Relaxed point defects in Ag2GeS3 (Cmc21)

Each is one defect in a periodic cell, named by the atoms that it adds and removes. Nearby atoms may have rearranged, and its site needn't be the most stable one. Unless it was free, the lattice is the bulk crystal's, which may come from another functional.

One S vacancy (Ag16Ge8S23, charge -2), loosely relaxed in r2SCAN:
47
Lattice="0 7.0447 -6.4474 0 7.0447 6.4474 11.8178 0 0" pbc="T T T"
S 5.911 8.082 -4.266
S 11.814 4.638 -4.157
S 1.794 8.514 -4.101
S 10.035 8.522 -4.071
S 4.078 4.915 -4.011
S 7.758 4.907 -3.99
Ge 5.917 5.935 -3.44
Ag 1.878 6.165 -3.396
Ag 9.95 6.168 -3.375
Ag 3.914 9.533 -3.293
Ag 7.904 9.556 -3.333
Ge 0.016 9.558 -3.081
S 5.917 6.042 -1.07
S 0.004 2.558 -1.026
S 1.88 5.673 -0.887
S 9.954 5.712 -0.859
S 7.74 9.229 -0.764
S 1.698 12.466 -0.82
S 10.084 12.519 -0.76
S 4.006 2.089 -0.669
S 7.8 2.106 -0.689
S 4.052 9.226 -0.732
Ge 5.91 1.142 -0.17
Ge 0.002 4.717 -0.214
Ge 5.901 8.194 -0.203
Ge 11.786 11.024 -0.204
Ag 3.934 11.708 -0.121
Ag 7.856 11.694 -0.1
Ag 1.629 0.735 -0.046
Ag 10.167 0.809 -0.033
Ag 4.053 4.54 -0.009
Ag 7.8 4.553 -0.005
Ag 9.706 7.902 0.203
Ag 2.127 7.808 0.258
S 0.006 4.6 2.015
S 5.9 8.095 2.157
S 4.043 4.953 2.505
S 7.795 4.971 2.511
S 1.85 8.539 2.577
S 9.994 8.505 2.569
Ge 5.913 5.945 3.025
Ge 0 9.627 3.115
Ag 1.686 6.086 3.207
Ag 10.174 6.056 3.262
Ag 4.1 9.61 3.308
Ag 7.745 9.577 3.268
S 5.908 6.055 5.389

One S vacancy (Ag16Ge8S23, charge -1, atomic moments summing to 0.7 μB), loosely relaxed in r2SCAN:
47
Lattice="0 7.0447 -6.4474 0 7.0447 6.4474 11.8178 0 0" pbc="T T T"
S 5.904 8.097 -4.264
S 4.059 4.937 -4.002
S 7.766 4.93 -3.981
S 1.784 8.515 -4.006
S 10.031 8.519 -3.992
Ge 5.911 5.944 -3.441
Ag 1.804 6.127 -3.398
Ag 10.024 6.125 -3.396
Ag 3.938 9.528 -3.252
Ag 7.862 9.528 -3.273
Ge 0.004 9.589 -3.145
S 0.005 2.511 -1.052
S 5.912 6.045 -1.072
S 1.859 5.623 -0.911
S 9.971 5.643 -0.901
S 1.747 12.602 -0.781
S 4.029 2.126 -0.692
S 7.781 2.15 -0.692
S 4.04 9.198 -0.706
S 7.76 9.202 -0.722
S 10.074 12.631 -0.742
Ge 11.812 11.197 -0.349
Ge 5.91 1.137 -0.163
Ge 0.002 4.658 -0.227
Ge 5.903 8.18 -0.185
Ag 3.942 11.666 -0.108
Ag 7.888 11.659 -0.085
Ag 1.764 0.902 -0.038
Ag 10.036 0.948 -0.028
Ag 4.063 4.573 0.014
Ag 7.768 4.599 0.027
Ag 9.699 7.787 0.216
Ag 2.128 7.734 0.266
S 11.804 4.592 2.038
S 5.906 8.079 2.172
S 0.003 11.6 2.167
S 4.051 4.932 2.52
S 7.792 4.938 2.533
S 9.972 8.497 2.53
S 1.865 8.496 2.555
Ge 5.918 5.936 3.049
Ge 0.006 9.557 3.058
Ag 1.73 6.043 3.207
Ag 10.106 6.065 3.255
Ag 4.103 9.613 3.266
Ag 7.728 9.592 3.251
S 5.924 6.045 5.405

One Ag vacancy (Ag15Ge8S24, charge -1), loosely relaxed in r2SCAN:
47
Lattice="0 7.0447 -6.4474 0 7.0447 6.4474 11.8178 0 0" pbc="T T T"
S 5.918 8.054 -4.288
S 1.821 8.422 -4.179
S 4.062 4.877 -3.966
S 9.97 8.422 -3.976
S 7.761 4.892 -3.95
Ge 0.041 9.418 -3.464
Ge 5.902 5.92 -3.427
Ag 10.005 6.003 -3.256
Ag 1.85 6.099 -3.292
Ag 3.952 9.486 -3.298
Ag 7.771 9.53 -3.239
S 5.888 6.033 -1.068
S 11.797 9.559 -1.097
S 0.166 2.478 -1.044
S 1.846 5.69 -0.769
S 4.052 9.211 -0.752
S 3.979 2.055 -0.655
S 7.793 2.129 -0.719
S 9.97 5.659 -0.738
S 7.759 9.182 -0.721
S 9.98 12.71 -0.708
S 1.825 12.856 -0.648
Ge 5.895 1.157 -0.209
Ge 0.014 4.61 -0.227
Ge 5.891 8.173 -0.193
Ge 0.052 11.7 -0.211
Ag 10.092 1.071 -0.058
Ag 4.03 4.488 -0.061
Ag 3.99 11.645 -0.067
Ag 7.732 4.559 -0.031
Ag 1.818 8.101 -0.025
Ag 9.989 8.071 0.004
Ag 7.757 11.614 -0.029
S 0.007 4.532 2.129
S 5.878 8.059 2.158
S 0.017 11.556 2.155
S 4.05 4.896 2.48
S 7.759 4.903 2.49
S 1.847 8.4 2.488
S 9.977 8.422 2.517
Ge 5.898 5.918 3.035
Ge 0.016 9.452 3.085
Ag 10.01 5.992 3.226
Ag 7.746 9.522 3.214
Ag 1.825 6.008 3.303
Ag 4.032 9.527 3.317
S 5.919 6.043 5.378

One Ge vacancy (Ag16Ge7S24, charge -4), loosely relaxed in r2SCAN:
47
Lattice="0 7.0447 -6.4474 0 7.0447 6.4474 11.8178 0 0" pbc="T T T"
S 5.793 8.012 -4.256
S 4.104 4.791 -4
S 7.759 4.812 -3.948
S 10.199 8.718 -3.882
S 1.688 8.455 -3.801
Ag 1.94 6.086 -3.458
Ag 9.652 6.41 -3.452
Ge 5.912 5.869 -3.419
Ag 7.884 9.167 -3.4
Ag 3.741 9.612 -3.403
S 11.769 2.618 -1.078
S 5.934 6.012 -1.065
S 0.09 9.629 -1.085
S 1.893 5.728 -0.875
S 9.998 5.754 -0.882
S 4.059 9.166 -0.816
S 7.794 9.165 -0.795
S 10.04 12.686 -0.841
S 4.039 2.095 -0.65
S 1.787 12.805 -0.737
S 7.807 2.091 -0.639
Ge 5.92 1.113 -0.151
Ge 5.923 8.215 -0.224
Ge 0.031 4.787 -0.145
Ag 10.195 8.14 -0.06
Ge 0.03 11.565 -0.13
Ag 3.947 11.603 -0.131
Ag 7.875 11.582 -0.069
Ag 3.979 4.554 0.004
Ag 7.906 4.587 0.024
Ag 1.735 8.097 0.011
Ag 1.43 1.029 0.28
Ag 10.037 0.659 0.427
S 0.063 4.446 2.002
S 5.932 8.055 2.148
S 11.753 11.653 2.22
S 4.057 4.978 2.532
S 10.006 8.407 2.49
S 1.848 8.456 2.542
S 7.771 4.765 2.579
Ge 5.969 5.904 3.047
Ag 10.134 5.903 3.039
Ge 11.815 9.53 3.095
Ag 1.604 5.994 3.171
Ag 7.808 9.439 3.304
Ag 4.088 9.476 3.309
S 5.94 6.015 5.444

One Ge vacancy (Ag16Ge7S24, charge -3, atomic moments summing to 0.7 μB), loosely relaxed in r2SCAN:
47
Lattice="0 7.0447 -6.4474 0 7.0447 6.4474 11.8178 0 0" pbc="T T T"
S 5.862 8.06 -4.227
S 4.098 4.823 -4.004
S 10.312 8.682 -3.96
S 7.754 4.85 -3.937
S 1.631 8.38 -3.912
Ge 5.904 5.904 -3.409
Ag 1.901 6.023 -3.422
Ag 9.677 6.43 -3.423
Ag 8.003 9.238 -3.278
Ag 3.72 9.497 -3.328
S 11.745 2.65 -1.096
S 5.927 6.003 -1.052
S 0.068 9.61 -1.111
S 1.904 5.76 -0.871
S 10.002 5.786 -0.898
S 10.019 12.651 -0.866
S 4.054 9.161 -0.748
S 7.793 9.17 -0.719
S 1.788 12.778 -0.75
S 4.036 2.115 -0.643
S 7.822 2.097 -0.614
Ge 0.035 4.813 -0.169
Ge 5.922 8.183 -0.204
Ge 0.019 11.551 -0.16
Ge 5.92 1.135 -0.148
Ag 3.965 11.604 -0.134
Ag 3.97 4.567 0.022
Ag 7.933 4.596 -0.003
Ag 1.688 8.114 0.039
Ag 10.211 8.143 0.001
Ag 7.835 11.609 -0.048
Ag 1.421 1.02 0.15
Ag 10.021 0.635 0.36
S 0.068 4.453 1.972
S 5.931 8.029 2.166
S 11.727 11.632 2.184
S 9.99 8.414 2.514
S 1.845 8.455 2.548
S 7.781 4.798 2.55
S 4.038 4.909 2.553
Ge 5.942 5.862 3.03
Ag 10.179 5.921 3.036
Ge 11.81 9.528 3.084
Ag 1.596 5.988 3.168
Ag 4.081 9.488 3.302
Ag 7.8 9.481 3.326
S 5.93 6.037 5.405

One interstitial S atom (Ag16Ge8S25, charge -2), loosely relaxed in r2SCAN:
49
Lattice="0 7.0447 -6.4474 0 7.0447 6.4474 11.8178 0 0" pbc="T T T"
Ag 9.832 7.373 -5.438
S 5.859 8.065 -4.313
S 1.682 8.525 -4.073
S 7.643 4.779 -3.987
S 3.979 4.972 -3.903
Ge 11.623 9.661 -3.593
Ge 5.873 5.932 -3.414
Ag 7.819 9.502 -3.375
Ag 3.906 9.516 -3.333
Ag 9.961 5.547 -3.212
Ag 1.743 6.199 -3.195
S 9.956 8.132 -3.049
S 11.772 2.501 -1.464
S 5.961 6.046 -1.069
S 0.192 9.758 -1.121
S 4.029 2.223 -0.756
S 1.696 5.503 -0.769
S 4 9.149 -0.802
S 7.663 9.282 -0.764
S 10.009 12.79 -0.761
S 7.756 2.007 -0.738
S 9.916 5.728 -0.692
S 1.952 12.889 -0.564
Ag 1.724 7.913 -0.268
Ag 10.07 8.227 -0.323
Ge 5.844 1.135 -0.239
Ag 1.679 1.28 -0.164
Ge 5.875 8.197 -0.211
Ge 0.089 11.782 -0.21
Ag 3.979 4.69 -0.076
Ag 7.744 11.702 -0.085
Ag 7.817 4.432 -0.048
Ge 11.627 4.517 0.039
Ag 4.029 11.494 0.045
S 10.387 2.83 0.994
S 5.969 8.069 2.147
S 0.114 11.564 2.071
S 2.041 8.425 2.194
S 10.091 8.451 2.17
S 0.335 4.884 2.415
S 4.126 4.906 2.454
S 7.839 4.922 2.511
Ge 0.173 9.385 2.82
Ge 5.969 5.921 3.013
Ag 10.073 6.149 3.147
Ag 7.99 9.389 3.237
Ag 4.112 9.568 3.168
Ag 2.151 6.265 3.439
S 5.813 6.029 5.364

One interstitial S atom (Ag16Ge8S25, charge -1, atomic moments summing to 0.8 μB), loosely relaxed in r2SCAN:
49
Lattice="0 7.0447 -6.4474 0 7.0447 6.4474 11.8178 0 0" pbc="T T T"
Ag 9.887 7.473 -5.467
S 5.893 8.065 -4.33
S 1.694 8.527 -4.091
S 7.652 4.775 -4.007
S 4.002 4.978 -3.91
Ge 11.685 9.686 -3.545
Ge 5.893 5.94 -3.418
Ag 3.928 9.508 -3.352
Ag 7.759 9.521 -3.294
Ag 9.932 5.578 -3.215
Ag 1.805 6.22 -3.197
S 9.986 8.106 -2.996
S 11.676 2.467 -1.419
S 5.967 6.056 -1.071
S 0.208 9.765 -1.107
S 7.758 2.008 -0.8
S 1.699 5.475 -0.803
S 4.016 9.146 -0.819
S 10.01 12.813 -0.755
S 4.029 2.226 -0.748
S 9.876 5.633 -0.658
S 7.701 9.28 -0.709
S 1.94 12.89 -0.587
Ag 10.134 8.144 -0.425
Ge 5.852 1.137 -0.254
Ag 1.78 7.881 -0.252
Ag 1.677 1.287 -0.179
Ge 5.886 8.196 -0.205
Ge 0.079 11.806 -0.193
Ag 4.001 4.69 -0.08
Ag 7.73 11.726 -0.11
Ag 7.7 4.398 -0.002
Ge 11.655 4.459 -0.011
Ag 4.02 11.486 0.051
S 10.256 2.859 1.158
S 5.934 8.052 2.144
S 10.098 8.444 2.097
S 0.103 11.603 2.105
S 2.014 8.466 2.218
S 0.363 4.876 2.363
S 4.119 4.901 2.45
S 7.839 4.934 2.524
Ge 0.141 9.414 2.825
Ge 5.955 5.916 3.023
Ag 10.095 6.145 3.145
Ag 7.982 9.359 3.161
Ag 4.12 9.577 3.182
Ag 2.155 6.287 3.42
S 5.792 6.029 5.366

One interstitial Ag atom (Ag17Ge8S24, charge +1), relaxed in r2SCAN:
49
Lattice="0 7.0447 -6.4474 0 7.0447 6.4474 11.8178 0 0" pbc="T T T"
S 5.91 8.037 -4.311
S 4.061 4.884 -3.957
S 7.77 4.88 -3.937
S 1.869 8.371 -3.924
S 9.961 8.373 -3.933
Ge 5.914 5.917 -3.431
Ge 0.005 9.349 -3.363
Ag 4.079 9.532 -3.303
Ag 7.749 9.527 -3.305
Ag 1.891 5.985 -3.185
Ag 9.937 5.995 -3.165
S 0.011 2.442 -1.056
S 5.917 6.045 -1.091
S 0.01 9.533 -1.023
S 4.125 9.271 -0.787
S 7.696 9.269 -0.791
S 4.051 2.149 -0.712
S 7.775 2.141 -0.728
S 1.842 5.637 -0.678
S 9.973 5.633 -0.662
S 1.858 12.692 -0.727
S 9.96 12.696 -0.713
Ge 5.913 1.122 -0.197
Ge 0.003 4.536 -0.181
Ag 9.788 8.14 -0.17
Ge 5.911 8.162 -0.207
Ge 0.001 11.689 -0.179
Ag 2.043 8.14 -0.141
Ag 1.875 0.996 0.014
Ag 9.955 1.006 0.005
Ag 4.117 4.568 -0.041
Ag 7.694 4.55 -0.025
Ag 4.102 11.66 -0.01
Ag 7.72 11.652 0.013
Ag 11.813 7.01 1.318
S 5.899 8.037 2.126
S 11.811 4.427 2.162
S 11.816 11.637 2.19
S 4.062 4.894 2.466
S 7.761 4.891 2.476
S 1.874 8.485 2.515
S 9.946 8.493 2.499
Ge 5.91 5.915 3.019
Ge 0.001 9.529 3.067
Ag 1.875 5.978 3.228
Ag 9.931 6 3.243
Ag 7.619 9.54 3.243
Ag 4.195 9.553 3.262
S 5.919 6.049 5.359

One interstitial Ge atom (Ag16Ge9S24, charge +2), loosely relaxed in r2SCAN:
49
Lattice="0 7.0447 -6.4474 0 7.0447 6.4474 11.8178 0 0" pbc="T T T"
S 5.964 8.122 -4.277
S 4.074 4.933 -3.997
S 7.767 4.958 -3.946
S 10.045 8.317 -3.904
S 1.925 8.395 -3.929
Ge 5.903 5.966 -3.436
Ag 1.847 5.971 -3.283
Ge 0.096 9.402 -3.347
Ag 7.883 9.536 -3.17
Ag 4.103 9.574 -3.24
Ag 9.978 5.891 -3.145
S 0.147 2.537 -1.105
S 5.748 6.175 -1.111
S 11.78 9.551 -1.039
S 7.755 2.231 -0.783
S 1.942 5.787 -0.766
S 1.855 12.71 -0.773
S 4.069 2.166 -0.73
S 9.998 5.533 -0.654
S 7.802 9.213 -0.69
S 4.079 9.333 -0.733
S 9.967 12.752 -0.74
Ge 0.18 4.668 -0.251
Ge 5.896 8.272 -0.187
Ge 0.006 11.71 -0.204
Ge 5.902 1.139 -0.142
Ag 1.888 0.991 0.023
Ag 10.181 1.041 -0.035
Ag 4.014 4.54 0.021
Ag 9.951 7.983 -0.017
Ag 1.904 8.205 -0.043
Ag 7.776 11.624 0.006
Ag 4.104 11.729 -0.047
Ag 6.879 4.413 0.195
Ge 9.304 3.526 0.951
S 0.019 4.467 2.121
S 0.001 11.579 2.136
S 5.898 8.144 2.169
S 4.027 4.95 2.51
S 1.888 8.419 2.464
S 9.989 8.418 2.495
S 7.725 4.958 2.553
Ge 0.038 9.442 2.981
Ge 5.826 6.045 3.057
Ag 7.821 9.59 3.088
Ag 1.779 6.042 3.192
Ag 10.089 6.019 3.21
Ag 4.028 9.602 3.215
S 5.975 6.092 5.386

One interstitial Ge atom (Ag16Ge9S24, charge +1, atomic moments summing to 0.7 μB), loosely relaxed in r2SCAN:
49
Lattice="0 7.0447 -6.4474 0 7.0447 6.4474 11.8178 0 0" pbc="T T T"
S 5.932 8.149 -4.224
S 4.071 4.921 -3.915
S 7.75 4.955 -3.868
S 10.083 8.267 -3.919
S 1.941 8.383 -3.94
Ge 5.889 5.998 -3.395
Ge 0.103 9.38 -3.376
Ag 1.831 5.971 -3.288
Ag 4.085 9.64 -3.261
Ag 7.9 9.463 -3.2
Ag 9.984 5.864 -3.121
S 0.141 2.555 -1.123
S 5.719 6.252 -1.097
S 11.796 9.543 -1.059
S 1.939 5.795 -0.774
S 4.053 9.379 -0.767
S 1.839 12.721 -0.758
S 9.943 12.704 -0.763
S 4.065 2.166 -0.716
S 7.75 2.178 -0.74
S 7.802 9.286 -0.72
S 10.015 5.593 -0.634
Ge 0.177 4.681 -0.246
Ge 5.891 8.369 -0.174
Ge 11.811 11.7 -0.22
Ag 10.22 0.968 -0.058
Ge 5.881 1.109 -0.091
Ag 1.87 1.017 0.006
Ag 6.902 4.444 0.03
Ag 4.03 4.548 -0.005
Ag 9.924 8.044 -0.014
Ag 1.916 8.202 -0.049
Ag 4.064 11.721 0.043
Ag 7.726 11.665 0.081
Ge 9.329 3.535 0.926
S 0.056 4.459 2.117
S 5.904 8.186 2.098
S 11.813 11.573 2.123
S 7.832 4.819 2.394
S 4.004 4.97 2.464
S 1.892 8.418 2.459
S 9.989 8.411 2.51
Ge 0.043 9.44 2.977
Ge 5.884 5.993 3.056
Ag 7.798 9.554 3.13
Ag 1.802 6.044 3.207
Ag 10.08 5.997 3.19
Ag 4.063 9.546 3.223
S 5.917 6.082 5.526

S in place of one Ag atom (Ag15Ge8S25, charge +1), loosely relaxed in r2SCAN:
48
Lattice="0 7.0447 -6.4474 0 7.0447 6.4474 11.8178 0 0" pbc="T T T"
S 5.977 7.994 -4.218
S 10.025 8.389 -4.14
S 4.076 4.804 -3.864
S 7.774 4.862 -3.944
S 2.088 8.462 -3.893
Ge 11.803 9.505 -3.579
Ag 1.806 5.913 -3.372
Ge 5.928 5.847 -3.348
Ag 9.99 6.019 -3.309
Ag 7.86 9.529 -3.224
Ag 4.463 9.669 -3.07
S 11.729 9.495 -1.248
S 0.043 2.535 -1.141
S 5.906 6.013 -1.007
S 1.737 5.76 -0.865
S 1.859 12.534 -0.851
S 7.665 2.173 -0.759
S 9.86 5.673 -0.813
S 9.936 12.692 -0.778
S 4.016 9.165 -0.686
S 7.714 9.191 -0.71
S 3.981 2.231 -0.427
Ge 11.73 4.658 -0.339
Ge 11.795 11.633 -0.31
Ag 9.977 1.078 -0.221
Ge 5.941 1.055 -0.068
Ag 9.932 8.054 -0.078
Ag 1.735 8.152 -0.062
Ge 5.874 8.16 -0.135
Ag 3.896 4.836 -0.001
Ag 7.709 11.618 -0.024
Ag 7.736 4.549 0.066
Ag 4.039 11.565 0.086
S 2.549 0.979 0.573
S 0.007 4.567 2.015
S 11.77 11.558 2.043
S 5.819 8.088 2.224
S 1.801 8.425 2.439
S 9.953 8.413 2.412
S 4.045 4.905 2.518
S 7.767 4.92 2.554
Ge 5.901 5.947 3.04
Ge 11.772 9.474 3.007
Ag 10.045 6.031 3.184
Ag 1.781 6.055 3.18
Ag 7.77 9.493 3.151
Ag 3.853 9.487 3.435
S 5.816 6.041 5.413

S in place of one Ge atom (Ag16Ge7S25, charge +1, atomic moments summing to 0.8 μB), loosely relaxed in r2SCAN:
48
Lattice="0 7.0447 -6.4474 0 7.0447 6.4474 11.8178 0 0" pbc="T T T"
S 5.914 8.072 -4.268
S 10.146 8.22 -4.12
S 1.658 8.268 -4.114
S 7.707 4.85 -4.027
S 4.092 4.868 -4.048
S 11.797 9.197 -3.545
Ge 5.902 5.929 -3.427
Ag 1.952 5.918 -3.291
Ag 9.873 5.855 -3.275
Ag 3.972 9.473 -3.266
Ag 7.901 9.472 -3.3
S 5.921 6.007 -1.091
S 11.79 2.674 -1.006
S 1.888 5.821 -0.825
S 9.928 5.879 -0.811
S 4.04 9.17 -0.762
S 7.742 9.19 -0.786
S 4.056 2.211 -0.667
S 7.755 2.21 -0.673
S 0.057 9.451 -0.704
S 9.986 12.635 -0.682
S 1.84 12.677 -0.724
Ag 1.825 1.038 -0.242
Ag 9.953 0.993 -0.246
Ge 5.907 1.146 -0.167
Ge 11.805 4.891 -0.219
Ge 5.897 8.146 -0.227
Ge 0.027 11.58 -0.1
Ag 4.09 11.595 -0.121
Ag 7.709 11.6 -0.091
Ag 7.839 4.649 0.009
Ag 4.016 4.652 0.003
Ag 9.896 8.233 0.123
Ag 1.913 8.085 0.225
S 11.761 4.718 1.987
S 5.906 8.032 2.118
S 0.018 11.601 2.241
S 4.035 4.875 2.511
S 7.79 4.878 2.52
S 9.947 8.436 2.628
S 1.872 8.42 2.691
Ge 5.91 5.896 3.006
Ge 11.812 9.483 3.138
Ag 1.747 5.938 3.186
Ag 10.043 6.002 3.289
Ag 7.701 9.54 3.268
Ag 4.133 9.562 3.277
S 5.911 6.082 5.352

Ag in place of one S atom (Ag17Ge8S23, charge +1), loosely relaxed in r2SCAN:
48
Lattice="0 7.0447 -6.4474 0 7.0447 6.4474 11.8178 0 0" pbc="T T T"
S 6.01 8.045 -4.328
S 4.172 4.901 -4.215
S 7.812 4.872 -3.985
S 10.01 8.451 -3.894
Ge 5.976 5.914 -3.474
Ge 0.198 9.266 -3.465
Ag 9.945 6.071 -3.208
Ag 7.831 9.636 -3.232
Ag 2.082 5.329 -3.061
Ag 4.706 9.794 -3.09
Ag 2.31 8.187 -2.577
S 5.898 5.986 -1.125
S 11.769 2.551 -0.999
S 11.604 9.63 -1.024
S 7.737 2.169 -0.77
S 3.937 9.056 -0.783
S 4.043 2.233 -0.704
S 9.933 5.713 -0.702
S 1.811 5.782 -0.678
S 7.662 9.217 -0.747
S 9.939 12.81 -0.689
S 1.819 12.665 -0.615
Ag 1.894 1.009 -0.536
Ag 4.075 11.518 -0.301
Ge 5.895 1.158 -0.213
Ge 5.871 8.093 -0.228
Ge 11.767 4.689 -0.125
Ag 7.729 11.659 -0.062
Ge 11.727 11.694 -0.124
Ag 4.046 4.646 0.003
Ag 7.75 4.553 -0.041
Ag 9.92 1.097 0.086
Ag 9.862 8.105 0.064
Ag 1.399 8.16 0.183
S 5.834 8.104 2.109
S 0.024 4.475 2.154
S 11.76 11.59 2.233
S 4.016 4.949 2.505
S 7.748 4.969 2.455
S 1.798 8.421 2.613
S 9.917 8.388 2.57
Ge 5.893 5.988 2.989
Ge 11.733 9.462 3.1
Ag 10.031 5.929 3.233
Ag 7.704 9.531 3.181
Ag 4.003 9.639 3.211
Ag 1.738 5.973 3.312
S 5.899 6.088 5.327

Ag in place of one S atom (Ag17Ge8S23, charge -1), loosely relaxed in r2SCAN:
48
Lattice="0 7.0447 -6.4474 0 7.0447 6.4474 11.8178 0 0" pbc="T T T"
S 5.913 8.104 -4.307
S 1.88 8.401 -4.257
S 9.946 8.405 -4.256
S 0.009 4.746 -4.035
S 4.077 4.921 -4.001
S 7.76 4.921 -3.988
Ge 5.917 5.953 -3.464
Ge 0.005 9.172 -3.312
Ag 3.924 9.519 -3.301
Ag 7.901 9.537 -3.323
Ag 1.98 6.191 -3.224
Ag 9.865 6.191 -3.228
S 0.005 2.568 -1.095
S 5.914 6.071 -1.098
S 4.07 2.191 -0.763
S 7.741 2.206 -0.788
S 1.886 5.603 -0.772
S 9.943 5.617 -0.77
Ag 0.002 9.165 -0.825
S 4.048 9.245 -0.754
S 7.753 9.243 -0.774
S 1.768 12.651 -0.733
S 10.05 12.671 -0.702
Ag 1.82 0.985 -0.28
Ag 9.981 1.014 -0.283
Ge 5.913 1.162 -0.21
Ge 5.902 8.207 -0.233
Ge 0.002 4.646 -0.127
Ag 3.992 11.701 -0.088
Ag 7.833 11.689 -0.074
Ge -0.001 11.472 0.036
Ag 4.15 4.57 0.062
Ag 7.685 4.575 0.064
Ag 9.57 7.783 0.231
Ag 2.233 7.759 0.254
S 0 4.411 2.12
S 5.905 8.07 2.111
S 7.807 4.965 2.55
S 10.001 8.495 2.548
S 4.028 4.954 2.551
S 1.836 8.505 2.561
Ge 5.914 5.94 3.035
Ge 0.004 9.638 3.046
Ag 1.631 6.015 3.225
Ag 4.105 9.576 3.184
Ag 7.733 9.566 3.151
Ag 10.208 6.007 3.26
S 5.921 6.071 5.385

Ag in place of one S atom (Ag17Ge8S23, charge -3), loosely relaxed in r2SCAN:
48
Lattice="0 7.0447 -6.4474 0 7.0447 6.4474 11.8178 0 0" pbc="T T T"
S 1.835 8.358 -4.381
S 5.985 7.924 -4.301
S 10.041 8.282 -4.28
S 0.038 4.721 -4.094
S 7.788 4.771 -3.982
S 4.035 4.869 -4.036
Ag 7.99 9.523 -3.565
Ge 5.926 5.762 -3.35
Ge 0.04 9.176 -3.339
Ag 4.003 9.186 -3.319
Ag 9.833 6.093 -3.149
Ag 2.048 6.278 -3.121
S 5.883 6.172 -1.209
S 11.564 2.661 -1.115
S 7.521 9.238 -1.096
Ag 0.478 9.103 -0.878
S 3.745 9.203 -0.827
S 10.07 12.505 -0.788
S 1.719 12.753 -0.825
S 7.722 2.191 -0.675
S 1.913 5.556 -0.729
S 4.061 2.147 -0.607
S 9.924 5.892 -0.646
Ag 1.618 1.119 -0.429
Ag 9.844 0.803 -0.321
Ge 11.744 4.754 -0.153
Ag 3.865 11.682 -0.155
Ge 5.904 1.068 -0.137
Ag 7.587 4.728 -0.073
Ag 9.579 8.369 -0.058
Ag 4.436 4.602 0.034
Ge 0.083 11.414 -0.039
Ag 7.932 11.488 -0.044
Ge 5.738 9.576 0.322
Ag 2.339 7.567 0.584
S 11.749 4.419 2.083
S 5.837 7.975 2.244
S 10.029 8.491 2.406
S 7.805 4.949 2.472
S 4.119 4.718 2.554
S 1.879 8.516 2.807
Ge 11.807 9.633 3.04
Ag 1.821 5.834 3.053
Ge 5.912 5.897 3.102
Ag 10.105 6.098 3.219
Ag 7.679 9.38 3.249
Ag 4.291 9.624 3.396
S 5.939 5.995 5.468

Ge in place of one S atom (Ag16Ge9S23, charge -2), loosely relaxed in r2SCAN:
48
Lattice="0 7.0447 -6.4474 0 7.0447 6.4474 11.8178 0 0" pbc="T T T"
S 5.914 8.073 -4.267
S 1.829 8.408 -4.114
S 9.994 8.423 -4.108
S 4.068 4.915 -4.003
S 7.767 4.905 -3.99
Ge 5.918 5.918 -3.407
Ag 1.847 6.068 -3.276
Ag 9.978 6.084 -3.264
Ge 0.009 9.406 -3.309
Ag 3.97 9.474 -3.225
Ag 7.855 9.483 -3.216
S 11.816 2.57 -1.095
S 5.925 6.124 -1.12
Ge 0.015 9.273 -0.897
S 1.886 5.638 -0.775
S 9.932 5.624 -0.763
S 4.094 2.185 -0.725
S 7.742 2.168 -0.737
S 3.822 9.177 -0.721
S 7.972 9.196 -0.716
S 1.821 12.791 -0.723
S 10.023 12.779 -0.716
Ge 5.9 8.392 -0.289
Ge 5.914 1.124 -0.165
Ge 0.005 4.674 -0.205
Ge 0.02 11.581 -0.226
Ag 1.818 1.112 -0.146
Ag 10.011 1.092 -0.132
Ag 3.989 11.59 -0.096
Ag 7.84 11.615 -0.086
Ag 4.143 4.621 -0.016
Ag 7.672 4.593 -0.002
Ag 9.984 7.982 0.109
Ag 1.823 7.972 0.172
S 11.815 4.493 2.08
S 5.9 8.049 2.139
S 0.001 11.601 2.192
S 4.078 4.881 2.502
S 7.75 4.885 2.51
S 9.96 8.396 2.616
S 1.87 8.391 2.655
Ge 5.911 5.957 3.045
Ge 0.001 9.484 3.028
Ag 1.785 5.888 3.209
Ag 10.039 5.909 3.22
Ag 4.126 9.57 3.201
Ag 7.701 9.551 3.187
S 5.916 6.027 5.418

Ge in place of one S atom (Ag16Ge9S23, charge -1, atomic moments summing to 0.6 μB), relaxed in r2SCAN:
48
Lattice="0 7.0447 -6.4474 0 7.0447 6.4474 11.8178 0 0" pbc="T T T"
S 5.909 8.087 -4.289
S 1.833 8.425 -4.091
S 9.988 8.437 -4.089
S 4.064 4.919 -3.994
S 7.768 4.911 -3.978
Ge 5.916 5.938 -3.452
Ag 1.856 6.077 -3.285
Ag 9.974 6.088 -3.282
Ge 0.006 9.425 -3.311
Ag 3.967 9.495 -3.257
Ag 7.85 9.503 -3.258
S 0.005 2.555 -1.084
S 5.92 6.061 -1.098
Ge 0.01 9.232 -0.878
S 1.887 5.626 -0.79
S 9.939 5.628 -0.786
S 4.07 2.179 -0.733
S 7.753 2.177 -0.738
S 4.037 9.199 -0.727
S 7.773 9.209 -0.73
S 1.82 12.733 -0.722
S 10.008 12.744 -0.711
Ge 5.911 1.144 -0.19
Ge 0.005 4.672 -0.197
Ge 5.909 8.197 -0.209
Ge 0.003 11.563 -0.19
Ag 1.821 1.056 -0.129
Ag 10.004 1.065 -0.123
Ag 4.016 11.634 -0.08
Ag 7.813 11.647 -0.066
Ag 4.116 4.589 0.011
Ag 7.713 4.585 0.017
Ag 1.955 7.957 0.124
Ag 9.855 7.968 0.093
S 11.816 4.516 2.087
S 5.905 8.057 2.143
S 0.002 11.624 2.21
S 4.056 4.899 2.515
S 7.775 4.904 2.52
S 1.866 8.423 2.602
S 9.966 8.426 2.579
Ge 5.913 5.924 3.034
Ge 0.004 9.507 3.04
Ag 1.766 5.948 3.218
Ag 10.062 5.959 3.231
Ag 4.102 9.579 3.209
Ag 7.728 9.562 3.203
S 5.918 6.053 5.384
